Relaxed structures: Pm-3m ZrIr3(100) on Pbam PbZrO3(100)

6 cells of ZrIr3(100) on 1 of PbZrO3(100), with [010] along [001]; the film is strained by +3.9% and −0.2% in the plane and −1.3% along its normal. The learned potential PET-MAD placed the film on the substrate, for up to three pairs of terminations. DFT then relaxed up to 6 Å on each side of the interface, with the rest of the substrate held and the rest of the film rigid, and the same atoms of each slab alone.

The interface (54 Ir, 84 O, 28 Pb and 46 Zr atoms), relaxed in r2SCAN+rVV10:
212
Lattice="8.193 0 0 0 11.8044 0 0 0 46.08" pbc="T T F"
O 0.007 1.377 6.568
O 4.104 1.502 6.623
Zr 2.041 1.475 7.161
Zr 6.163 1.473 7.161
Pb 8.182 10.057 7.245
Pb 4.089 4.586 7.435
O 2.058 3.02 8.272
O 6.141 3.011 8.281
O 6.246 11.742 8.357
O 1.964 11.758 8.373
O 1.409 8.964 8.547
O 6.775 8.955 8.548
O 2.587 5.87 8.564
O 5.597 5.867 8.564
Pb 8.192 7.52 9.647
Pb 4.096 7.162 9.711
O 4.095 3.99 9.91
Zr 1.996 4.463 9.949
Zr 6.194 4.461 9.948
O 8.192 4.584 9.905
Zr 2.071 10.354 9.92
Zr 6.12 10.352 9.922
O 4.096 9.983 10.041
Pb 8.191 1.55 10.189
Pb 4.093 1.709 10.259
O 0 10.818 10.333
O 1.896 2.721 11.178
O 6.296 2.724 11.182
O 2.292 5.879 11.433
O 5.897 5.881 11.431
O 1.703 8.872 11.449
O 6.491 8.872 11.448
O 2.407 11.7 11.494
O 5.786 11.702 11.49
O 0 1.11 12.569
Pb 0 10.284 12.625
Pb 4.096 10.354 12.582
O 4.096 1.858 12.712
Zr 2.051 7.371 12.813
Zr 6.142 7.371 12.813
Zr 2.051 1.469 12.913
Zr 6.142 1.469 12.913
O 4.096 7.76 13.015
Pb 0 4.382 13.102
Pb 4.096 4.452 13.145
O 0 7.013 13.158
O 1.786 3.086 14.152
O 6.407 3.086 14.152
O 2.232 0 14.334
O 5.961 0 14.334
O 2.439 5.902 14.334
O 5.754 5.902 14.334
O 1.786 8.718 14.515
O 6.407 8.718 14.515
O 0 4.792 15.509
Pb 4.096 7.352 15.522
Pb 0 7.422 15.565
O 4.096 4.045 15.652
Zr 2.051 10.335 15.754
Zr 6.142 10.335 15.754
Zr 2.051 4.433 15.854
Zr 6.142 4.433 15.854
Pb 0 1.52 16.042
O 4.096 9.947 15.955
Pb 4.096 1.45 16.085
O 0 10.694 16.098
O 1.786 2.816 17.092
O 6.407 2.816 17.092
O 2.439 0 17.274
O 5.754 0 17.274
O 2.232 5.902 17.274
O 5.961 5.902 17.274
O 1.786 8.989 17.455
O 6.407 8.989 17.455
O 0 1.11 18.45
Pb 0 10.284 18.505
Pb 4.096 10.354 18.462
O 4.096 1.858 18.592
Zr 2.051 7.371 18.694
Zr 6.142 7.371 18.694
Zr 2.051 1.469 18.794
Zr 6.142 1.469 18.794
O 4.096 7.76 18.895
Pb 0 4.382 18.983
Pb 4.096 4.452 19.025
O 0 7.013 19.038
O 1.786 3.086 20.032
O 6.407 3.086 20.032
O 2.232 0 20.214
O 5.961 0 20.214
O 2.439 5.902 20.214
O 5.754 5.902 20.214
O 1.786 8.718 20.396
O 6.407 8.718 20.396
O 0 4.792 21.39
Pb 0 7.422 21.445
Pb 4.096 7.352 21.403
O 4.096 4.045 21.532
Zr 2.051 10.335 21.634
Zr 6.142 10.335 21.634
Zr 2.051 4.433 21.734
Zr 6.142 4.433 21.734
O 4.096 9.947 21.836
Pb 0.084 1.443 21.938
Pb 4.089 1.376 21.93
O 8.186 10.665 21.963
O 2.338 0.175 22.999
O 6.393 2.8 22.955
O 2.118 6.04 22.985
O 5.74 0.014 23.097
O 1.704 3.06 23.267
O 5.991 5.752 23.341
O 6.339 9.017 23.356
O 1.853 9.151 23.422
O 8.183 0.986 24.159
O 4.087 7.746 24.261
Pb 4.144 10.063 24.267
Pb 8.178 10.228 24.354
Zr 6.121 1.449 24.546
O 4.063 1.771 24.531
Zr 2.036 7.357 24.521
Zr 2.032 1.366 24.733
Zr 6.124 7.383 24.736
Pb 4.472 4.465 24.775
O 8.186 7.298 24.756
Pb 0.342 4.361 24.859
O 2.37 5.638 25.727
O 6.457 3.123 25.768
O 2.24 11.524 25.885
O 1.109 2.579 26.184
O 5.246 6.131 26.204
O 6.173 8.936 26.204
O 6.551 0.307 26.263
O 2.431 8.463 26.479
Pb 7.497 2.117 27.384
Pb 3.404 6.395 27.409
Zr 2.468 10.229 27.36
Zr 6.52 10.397 27.371
O 0.427 10.789 27.828
O 4.475 10.898 27.786
Zr 0.634 11.565 29.738
Zr 4.673 11.623 29.699
Ir 6.785 1.778 29.887
Zr 0.706 3.801 29.922
Zr 4.788 3.759 29.892
Ir 2.728 5.717 29.878
Zr 0.675 7.689 29.88
Ir 2.692 1.761 30.05
Ir 6.834 5.747 29.965
Zr 4.808 7.738 29.958
Ir 2.682 9.679 30.112
Ir 6.755 9.686 30.094
Ir 0.646 1.794 31.773
Ir 4.784 1.807 31.762
Ir 2.739 3.784 31.762
Ir 6.819 3.753 31.762
Ir 0.684 5.743 31.767
Ir 4.766 5.725 31.766
Ir 2.714 7.662 31.785
Ir 6.833 7.674 31.8
Ir 0.648 9.678 31.773
Ir 4.756 9.705 31.797
Ir 2.706 11.653 31.82
Ir 6.803 11.681 31.777
Ir 2.709 1.803 33.772
Ir 6.813 1.805 33.772
Zr 0.67 3.761 33.753
Zr 4.766 3.762 33.757
Ir 2.715 5.727 33.774
Ir 6.811 5.723 33.77
Zr 0.673 7.703 33.773
Zr 4.76 7.699 33.763
Ir 2.716 9.675 33.778
Ir 6.811 9.673 33.777
Zr 0.651 11.641 33.76
Zr 4.767 11.652 33.765
Ir 0.665 1.8 35.675
Ir 4.762 1.8 35.675
Ir 2.712 3.766 35.684
Ir 6.809 3.766 35.684
Ir 0.665 5.735 35.675
Ir 4.762 5.735 35.675
Ir 2.712 7.7 35.684
Ir 6.809 7.7 35.684
Ir 0.665 9.67 35.675
Ir 4.762 9.67 35.675
Ir 2.712 11.635 35.684
Ir 6.809 11.635 35.684
Zr 0.667 3.77 37.623
Zr 4.764 3.77 37.623
Zr 0.667 7.705 37.623
Zr 4.764 7.705 37.623
Zr 0.667 11.64 37.623
Zr 4.764 11.64 37.623
Ir 2.712 1.798 37.666
Ir 6.809 1.798 37.666
Ir 2.712 5.733 37.666
Ir 6.809 5.733 37.666
Ir 2.712 9.668 37.666
Ir 6.809 9.668 37.666
Ir 0.665 1.804 39.456
Ir 4.761 1.804 39.456
Ir 2.717 3.761 39.456
Ir 6.813 3.761 39.456
Ir 0.665 5.739 39.456
Ir 4.761 5.739 39.456
Ir 2.717 7.696 39.456
Ir 6.813 7.696 39.456
Ir 0.665 9.674 39.456
Ir 4.761 9.674 39.456
Ir 2.717 11.631 39.456
Ir 6.813 11.631 39.456

The strained slab of Pm-3m ZrIr3(100) alone (54 Ir and 18 Zr atoms), relaxed in r2SCAN+rVV10:
72
Lattice="8.193 0 0 0 11.8044 0 0 0 23.04" pbc="T T F"
Ir 2.668 1.756 6.827
Ir 6.765 1.756 6.827
Zr 0.62 3.726 6.777
Zr 4.716 3.726 6.777
Ir 2.668 5.691 6.827
Ir 6.765 5.691 6.827
Zr 0.62 7.66 6.777
Zr 4.716 7.66 6.777
Ir 2.668 9.626 6.827
Ir 6.765 9.626 6.827
Zr 0.62 11.595 6.777
Zr 4.716 11.595 6.777
Ir 0.62 1.757 8.639
Ir 4.716 1.757 8.639
Ir 2.668 3.724 8.64
Ir 6.765 3.724 8.64
Ir 0.62 5.692 8.639
Ir 4.716 5.692 8.639
Ir 2.668 7.659 8.64
Ir 6.765 7.659 8.64
Ir 0.62 9.627 8.639
Ir 4.716 9.627 8.639
Ir 2.668 11.594 8.64
Ir 6.765 11.594 8.64
Ir 2.668 1.757 10.614
Ir 6.765 1.757 10.614
Zr 0.62 3.725 10.625
Zr 4.716 3.725 10.625
Ir 2.668 5.692 10.614
Ir 6.765 5.692 10.614
Zr 0.62 7.66 10.625
Zr 4.716 7.66 10.625
Ir 2.668 9.627 10.614
Ir 6.765 9.627 10.614
Zr 0.62 11.595 10.625
Zr 4.716 11.595 10.625
Ir 0.621 1.758 12.532
Ir 4.717 1.758 12.532
Ir 2.667 3.724 12.54
Ir 6.764 3.724 12.54
Ir 0.621 5.693 12.532
Ir 4.717 5.693 12.532
Ir 2.667 7.658 12.54
Ir 6.764 7.658 12.54
Ir 0.621 9.628 12.532
Ir 4.717 9.628 12.532
Ir 2.667 11.593 12.54
Ir 6.764 11.593 12.54
Ir 2.667 1.756 14.523
Ir 6.764 1.756 14.523
Zr 0.622 3.728 14.48
Zr 4.719 3.728 14.48
Ir 2.667 5.691 14.523
Ir 6.764 5.691 14.523
Zr 0.622 7.663 14.48
Zr 4.719 7.663 14.48
Ir 2.667 9.626 14.523
Ir 6.764 9.626 14.523
Zr 0.622 11.598 14.48
Zr 4.719 11.598 14.48
Ir 0.62 1.762 16.312
Ir 4.717 1.762 16.312
Ir 2.672 3.72 16.313
Ir 6.769 3.72 16.313
Ir 0.62 5.697 16.312
Ir 4.717 5.697 16.312
Ir 2.672 7.654 16.313
Ir 6.769 7.654 16.313
Ir 0.62 9.632 16.312
Ir 4.717 9.632 16.312
Ir 2.672 11.589 16.313
Ir 6.769 11.589 16.313

The interface (54 Ir, 84 O, 28 Pb and 46 Zr atoms), relaxed in r2SCAN+rVV10:
212
Lattice="8.193 0 0 0 11.8044 0 0 0 46.08" pbc="T T F"
O 0.011 1.425 6.597
O 4.096 1.377 6.66
Zr 2.069 1.296 7.212
Zr 6.126 1.264 7.2
Pb 8.155 4.048 7.355
Pb 4.178 4.566 7.415
Pb 8.129 7.485 8.061
O 6.296 2.93 8.179
O 1.898 2.95 8.224
O 2.515 5.718 8.398
O 5.842 5.673 8.377
O 2.061 11.709 8.488
O 6.102 11.785 8.575
O 6.601 8.797 8.681
O 1.728 8.575 8.906
Pb 3.655 7.378 9.548
O 0.02 4.567 9.575
O 4.118 3.993 9.795
Zr 2.071 4.438 10.021
Zr 6.132 4.52 10.048
Zr 6.157 10.19 9.961
Zr 1.995 10.26 9.981
O 4.073 9.98 10.135
Pb 4.146 1.39 10.337
Pb 8.167 1.464 10.296
O 8.188 10.736 10.407
O 6.383 2.796 11.241
O 1.809 2.853 11.293
O 2.296 5.982 11.335
O 2.432 0.032 11.451
O 5.747 0.02 11.467
O 5.976 5.851 11.507
O 1.865 9.049 11.743
O 6.354 9.026 11.709
O 0 1.11 12.634
Pb 4.096 10.354 12.647
Pb 0 10.284 12.69
O 4.096 1.858 12.777
Zr 2.051 7.371 12.878
Zr 6.142 7.371 12.878
Zr 2.051 1.469 12.978
Zr 6.142 1.469 12.978
O 4.096 7.76 13.08
Pb 0 4.382 13.167
Pb 4.096 4.452 13.21
O 0 7.013 13.223
O 1.786 3.086 14.217
O 6.407 3.086 14.217
O 2.232 0 14.398
O 5.961 0 14.398
O 2.439 5.902 14.398
O 5.754 5.902 14.398
O 1.786 8.718 14.58
O 6.407 8.718 14.58
O 0 4.792 15.574
Pb 0 7.422 15.63
Pb 4.096 7.352 15.587
O 4.096 4.045 15.717
Zr 2.051 10.335 15.819
Zr 6.142 10.335 15.819
Zr 2.051 4.433 15.918
Zr 6.142 4.433 15.918
O 4.096 9.947 16.02
Pb 0 1.52 16.107
Pb 4.096 1.45 16.15
O 0 10.694 16.163
O 1.786 2.816 17.157
O 6.407 2.816 17.157
O 2.439 0 17.339
O 5.754 0 17.339
O 2.232 5.902 17.339
O 5.961 5.902 17.339
O 1.786 8.989 17.52
O 6.407 8.989 17.52
O 0 1.11 18.515
Pb 4.096 10.354 18.527
Pb 0 10.284 18.57
O 4.096 1.858 18.657
Zr 2.051 7.371 18.759
Zr 6.142 7.371 18.759
Zr 2.051 1.469 18.859
Zr 6.142 1.469 18.859
Pb 0 4.382 19.048
O 4.096 7.76 18.96
Pb 4.096 4.452 19.09
O 0 7.013 19.103
O 1.786 3.086 20.097
O 6.407 3.086 20.097
O 2.232 0 20.279
O 5.961 0 20.279
O 2.439 5.902 20.279
O 5.754 5.902 20.279
O 1.786 8.718 20.461
O 6.407 8.718 20.461
O 0 4.792 21.455
Pb 0 7.422 21.51
Pb 4.096 7.352 21.468
O 4.096 4.045 21.598
Zr 2.051 10.335 21.699
Zr 6.142 10.335 21.699
Zr 2.051 4.433 21.799
Zr 6.142 4.433 21.799
O 4.096 9.947 21.901
Pb 4.037 1.417 22.056
Pb 8.168 1.538 22.057
O 0.003 10.49 22.116
O 1.766 2.805 22.986
O 5.777 0.07 23.098
O 6.501 2.921 23.139
O 5.912 6.02 23.081
O 2.365 0.017 23.182
O 2.348 5.835 23.392
O 2.029 8.993 23.463
O 6.234 9.134 23.568
Pb 4.113 10.315 24.321
O 8.177 1.004 24.358
Pb 8.133 10.26 24.404
O 4.051 1.821 24.488
Zr 6.196 7.267 24.554
O 0.026 7.377 24.674
Zr 2.086 7.43 24.74
Zr 1.991 1.45 24.787
Zr 6.1 1.487 24.787
Pb 3.617 4.32 25.055
Pb 7.938 4.245 25.18
O 4.233 7.899 25.182
O 1.772 3.188 25.745
O 5.917 11.577 25.916
O 6.577 2.838 26.096
O 6.023 6.013 26.134
O 2.194 0.115 26.329
O 2.611 6.047 26.356
O 1.614 8.7 26.499
Pb 4.475 6.856 27.356
Zr 1.526 10.439 27.384
Pb 0.511 6.517 27.471
Zr 5.696 10.473 27.512
O 6.574 8.732 27.658
O 3.649 9.98 28.165
O 7.74 11.212 28.17
Zr 6.995 0.776 29.74
Zr 6.893 8.594 29.755
Zr 2.824 8.705 29.824
Zr 2.773 0.854 29.899
Zr 2.788 4.714 29.896
Zr 6.846 4.689 29.895
Ir 4.829 6.641 29.934
Ir 0.773 10.626 29.949
Ir 0.756 2.793 29.969
Ir 4.841 2.754 29.988
Ir 4.852 10.727 29.98
Ir 0.756 6.688 30.075
Ir 4.832 8.67 31.72
Ir 2.738 10.645 31.747
Ir 6.843 10.646 31.722
Ir 0.722 0.811 31.77
Ir 4.837 0.811 31.778
Ir 2.789 2.768 31.786
Ir 6.891 2.753 31.769
Ir 0.73 4.717 31.796
Ir 4.829 4.727 31.78
Ir 2.806 6.701 31.777
Ir 6.849 6.698 31.759
Ir 0.725 8.693 31.774
Zr 6.873 0.788 33.747
Zr 6.875 4.735 33.747
Zr 2.78 8.679 33.733
Zr 6.872 8.681 33.731
Zr 2.787 0.793 33.752
Ir 0.735 2.763 33.768
Ir 4.832 2.767 33.765
Zr 2.784 4.745 33.76
Ir 0.732 6.707 33.756
Ir 4.829 6.71 33.767
Ir 0.726 10.641 33.76
Ir 4.822 10.637 33.755
Ir 0.734 0.801 35.672
Ir 4.831 0.801 35.672
Ir 2.784 2.77 35.664
Ir 6.88 2.77 35.664
Ir 0.734 4.736 35.672
Ir 4.831 4.736 35.672
Ir 2.784 6.705 35.664
Ir 6.88 6.705 35.664
Ir 0.734 8.67 35.672
Ir 4.831 8.67 35.672
Ir 2.784 10.64 35.664
Ir 6.88 10.64 35.664
Zr 2.785 0.805 37.612
Zr 6.882 0.805 37.612
Zr 2.785 4.74 37.612
Zr 6.882 4.74 37.612
Zr 2.785 8.675 37.612
Zr 6.882 8.675 37.612
Ir 0.734 2.768 37.655
Ir 4.83 2.768 37.655
Ir 0.734 6.703 37.655
Ir 4.83 6.703 37.655
Ir 0.734 10.638 37.655
Ir 4.83 10.638 37.655
Ir 0.739 0.797 39.445
Ir 4.835 0.797 39.445
Ir 2.783 2.774 39.444
Ir 6.88 2.774 39.444
Ir 0.739 4.731 39.445
Ir 4.835 4.731 39.445
Ir 2.783 6.709 39.444
Ir 6.88 6.709 39.444
Ir 0.739 8.666 39.445
Ir 4.835 8.666 39.445
Ir 2.783 10.643 39.444
Ir 6.88 10.643 39.444

The interface (54 Ir, 84 O, 28 Pb and 46 Zr atoms), relaxed in r2SCAN+rVV10:
212
Lattice="8.193 0 0 0 11.8044 0 0 0 46.08" pbc="T T F"
O 0.007 1.377 6.597
O 4.104 1.502 6.652
Zr 2.041 1.475 7.19
Zr 6.163 1.473 7.19
Pb 8.182 10.057 7.274
Pb 4.089 4.586 7.464
O 2.058 3.02 8.301
O 6.141 3.011 8.31
O 6.246 11.742 8.386
O 1.964 11.758 8.401
O 2.587 5.87 8.593
O 5.597 5.867 8.593
O 1.409 8.964 8.576
O 6.775 8.955 8.576
Pb 4.096 7.162 9.74
Pb 8.192 7.52 9.675
O 4.095 3.99 9.939
O 8.192 4.584 9.934
Zr 2.071 10.354 9.949
Zr 1.996 4.463 9.978
Zr 6.194 4.461 9.977
Zr 6.12 10.352 9.951
O 4.096 9.983 10.07
Pb 8.191 1.55 10.218
Pb 4.093 1.709 10.287
O 0 10.818 10.362
O 1.896 2.721 11.207
O 6.296 2.724 11.211
O 2.292 5.879 11.462
O 5.897 5.881 11.46
O 1.703 8.872 11.478
O 6.491 8.872 11.477
O 2.407 11.7 11.523
O 5.786 11.702 11.519
O 0 1.11 12.598
Pb 4.096 10.354 12.611
O 4.096 1.858 12.741
Pb 0 10.284 12.653
Zr 2.051 7.371 12.842
Zr 6.142 7.371 12.842
Zr 2.051 1.469 12.942
Zr 6.142 1.469 12.942
O 4.096 7.76 13.044
Pb 0 4.382 13.131
Pb 4.096 4.452 13.174
O 0 7.013 13.187
O 1.786 3.086 14.181
O 6.407 3.086 14.181
O 2.232 0 14.362
O 5.961 0 14.362
O 2.439 5.902 14.362
O 5.754 5.902 14.362
O 1.786 8.718 14.544
O 6.407 8.718 14.544
O 0 4.792 15.538
Pb 0 7.422 15.594
Pb 4.096 7.352 15.551
O 4.096 4.045 15.681
Zr 2.051 10.335 15.782
Zr 6.142 10.335 15.782
Zr 2.051 4.433 15.882
Zr 6.142 4.433 15.882
O 4.096 9.947 15.984
Pb 0 1.52 16.071
Pb 4.096 1.45 16.114
O 0 10.694 16.127
O 1.786 2.816 17.121
O 6.407 2.816 17.121
O 2.439 0 17.303
O 5.754 0 17.303
O 2.232 5.902 17.303
O 5.961 5.902 17.303
O 1.786 8.989 17.484
O 6.407 8.989 17.484
O 0 1.11 18.479
Pb 0 10.284 18.534
Pb 4.096 10.354 18.491
O 4.096 1.858 18.621
Zr 2.051 7.371 18.723
Zr 6.142 7.371 18.723
Zr 2.051 1.469 18.823
Zr 6.142 1.469 18.823
O 4.096 7.76 18.924
Pb 0 4.382 19.012
Pb 4.096 4.452 19.054
O 0 7.013 19.067
O 1.786 3.086 20.061
O 6.407 3.086 20.061
O 2.232 0 20.243
O 5.961 0 20.243
O 2.439 5.902 20.243
O 5.754 5.902 20.243
O 1.786 8.718 20.425
O 6.407 8.718 20.425
O 0 4.792 21.419
Pb 4.096 7.352 21.431
Pb 0 7.422 21.474
O 4.096 4.045 21.561
Zr 2.051 10.335 21.663
Zr 6.142 10.335 21.663
Zr 2.051 4.433 21.763
Zr 6.142 4.433 21.763
Pb 4.111 1.34 21.91
O 4.096 9.947 21.865
Pb 8.177 1.451 22.003
O 8.192 10.643 22.007
O 5.821 0.144 23.044
O 2.404 0.123 23.054
O 1.658 2.942 23.143
O 6.542 2.969 23.174
O 2.221 5.891 23.196
O 5.962 5.92 23.159
O 1.867 9.115 23.419
O 6.306 9.13 23.441
O 0.009 0.965 24.266
O 4.084 7.757 24.334
Pb 4.09 10.039 24.326
Pb 8.187 10.264 24.399
O 4.11 1.833 24.542
Zr 2.1 1.443 24.643
Zr 2.01 7.377 24.641
Zr 6.157 7.359 24.618
Zr 6.121 1.434 24.686
Pb 8.166 4.271 24.77
Pb 4.039 4.636 24.8
O 8.177 7.319 24.75
O 6.842 2.822 26.023
O 1.501 2.933 25.96
O 5.54 5.934 26.001
O 2.661 5.992 26.035
O 6.153 11.741 26.108
O 1.914 0.056 26.189
O 2.255 8.786 26.314
O 5.813 8.711 26.358
Pb 4.15 7.005 27.299
Pb 0.169 1.995 27.364
Zr 1.988 10.339 27.417
Zr 6.054 10.316 27.419
O 8.114 10.369 27.806
O 4.023 10.507 27.854
Ir 3.949 10.398 29.842
Ir 8.045 10.402 29.819
Ir 1.912 0.631 29.861
Ir 5.952 0.625 29.872
Ir 3.93 2.534 29.888
Ir 8.023 2.611 29.907
Ir 1.874 4.504 29.875
Ir 5.969 4.496 29.877
Ir 3.934 6.4 29.887
Ir 8.026 6.472 29.887
Ir 1.857 8.366 29.867
Ir 6.008 8.363 29.868
Ir 3.924 0.53 31.669
Ir 8.022 0.531 31.662
Ir 3.926 4.507 31.704
Ir 8.023 4.499 31.714
Ir 3.926 8.457 31.666
Ir 8.025 8.468 31.665
Zr 1.88 10.399 31.701
Zr 5.984 10.399 31.702
Zr 1.894 2.553 31.759
Zr 5.955 2.55 31.763
Zr 1.864 6.448 31.761
Zr 5.99 6.446 31.762
Ir 1.879 0.555 33.67
Ir 5.978 0.556 33.674
Ir 3.926 2.526 33.69
Ir 8.023 2.525 33.681
Ir 1.88 4.5 33.689
Ir 5.977 4.498 33.69
Ir 3.927 6.471 33.684
Ir 8.024 6.474 33.689
Ir 1.881 8.441 33.674
Ir 5.975 8.442 33.672
Ir 3.928 10.402 33.671
Ir 8.025 10.4 33.673
Ir 3.928 0.564 35.618
Ir 8.025 0.564 35.618
Zr 1.877 2.532 35.574
Zr 5.973 2.532 35.574
Ir 3.928 4.499 35.618
Ir 8.025 4.499 35.618
Zr 1.877 6.467 35.574
Zr 5.973 6.467 35.574
Ir 3.928 8.433 35.618
Ir 8.025 8.433 35.618
Zr 1.877 10.402 35.574
Zr 5.973 10.402 35.574
Ir 1.885 0.562 37.572
Ir 5.981 0.562 37.572
Ir 3.931 2.532 37.583
Ir 8.028 2.532 37.583
Ir 1.885 4.497 37.572
Ir 5.981 4.497 37.572
Ir 3.931 6.466 37.583
Ir 8.028 6.466 37.583
Ir 1.885 8.431 37.572
Ir 5.981 8.431 37.572
Ir 3.931 10.401 37.583
Ir 8.028 10.401 37.583
Ir 3.933 0.561 39.432
Ir 8.029 0.561 39.432
Ir 3.933 4.496 39.432
Ir 8.029 4.496 39.432
Ir 3.933 8.431 39.432
Ir 8.029 8.431 39.432
Zr 1.885 2.532 39.477
Zr 5.981 2.532 39.477
Zr 1.885 6.466 39.477
Zr 5.981 6.466 39.477
Zr 1.885 10.401 39.477
Zr 5.981 10.401 39.477

The strained slab of Pm-3m ZrIr3(100) alone (54 Ir and 18 Zr atoms), relaxed in r2SCAN+rVV10:
72
Lattice="8.193 0 0 0 11.8044 0 0 0 23.04" pbc="T T F"
Ir 1.859 0.551 6.724
Ir 5.955 0.551 6.724
Ir 3.904 2.525 6.714
Ir 8.002 2.525 6.714
Ir 1.858 4.486 6.724
Ir 5.955 4.486 6.724
Ir 3.905 6.459 6.714
Ir 8.001 6.46 6.714
Ir 1.858 8.421 6.724
Ir 5.955 8.421 6.724
Ir 3.904 10.394 6.714
Ir 8.001 10.395 6.714
Ir 3.906 0.555 8.538
Ir 8.003 0.555 8.538
Ir 3.906 4.49 8.539
Ir 8.003 4.49 8.539
Ir 3.906 8.425 8.538
Ir 8.003 8.425 8.538
Zr 1.857 2.52 8.558
Zr 5.954 2.521 8.558
Zr 1.857 6.456 8.558
Zr 5.954 6.455 8.558
Zr 1.857 10.39 8.558
Zr 5.954 10.39 8.558
Ir 1.857 0.554 10.523
Ir 5.954 0.554 10.523
Ir 3.905 2.523 10.509
Ir 8.001 2.523 10.509
Ir 1.857 4.489 10.523
Ir 5.954 4.489 10.523
Ir 3.905 6.458 10.509
Ir 8.001 6.458 10.509
Ir 1.857 8.424 10.523
Ir 5.954 8.424 10.523
Ir 3.905 10.392 10.509
Ir 8.002 10.392 10.509
Zr 1.854 2.523 12.412
Zr 5.951 2.523 12.412
Zr 1.854 6.458 12.412
Zr 5.951 6.458 12.412
Zr 1.854 10.392 12.412
Zr 5.951 10.392 12.412
Ir 3.906 0.554 12.456
Ir 8.002 0.554 12.456
Ir 3.906 4.489 12.456
Ir 8.002 4.489 12.456
Ir 3.906 8.424 12.456
Ir 8.002 8.424 12.456
Ir 1.862 0.552 14.411
Ir 5.958 0.552 14.411
Ir 3.909 2.522 14.421
Ir 8.005 2.522 14.421
Ir 1.862 4.487 14.411
Ir 5.958 4.487 14.411
Ir 3.909 6.457 14.421
Ir 8.005 6.457 14.421
Ir 1.862 8.422 14.411
Ir 5.958 8.422 14.411
Ir 3.909 10.392 14.421
Ir 8.005 10.392 14.421
Ir 3.91 0.551 16.271
Ir 8.006 0.551 16.271
Zr 1.862 2.522 16.315
Zr 5.959 2.522 16.315
Ir 3.91 4.486 16.271
Ir 8.006 4.486 16.271
Zr 1.862 6.457 16.315
Zr 5.959 6.457 16.315
Ir 3.91 8.421 16.271
Ir 8.006 8.421 16.271
Zr 1.862 10.392 16.315
Zr 5.959 10.392 16.315
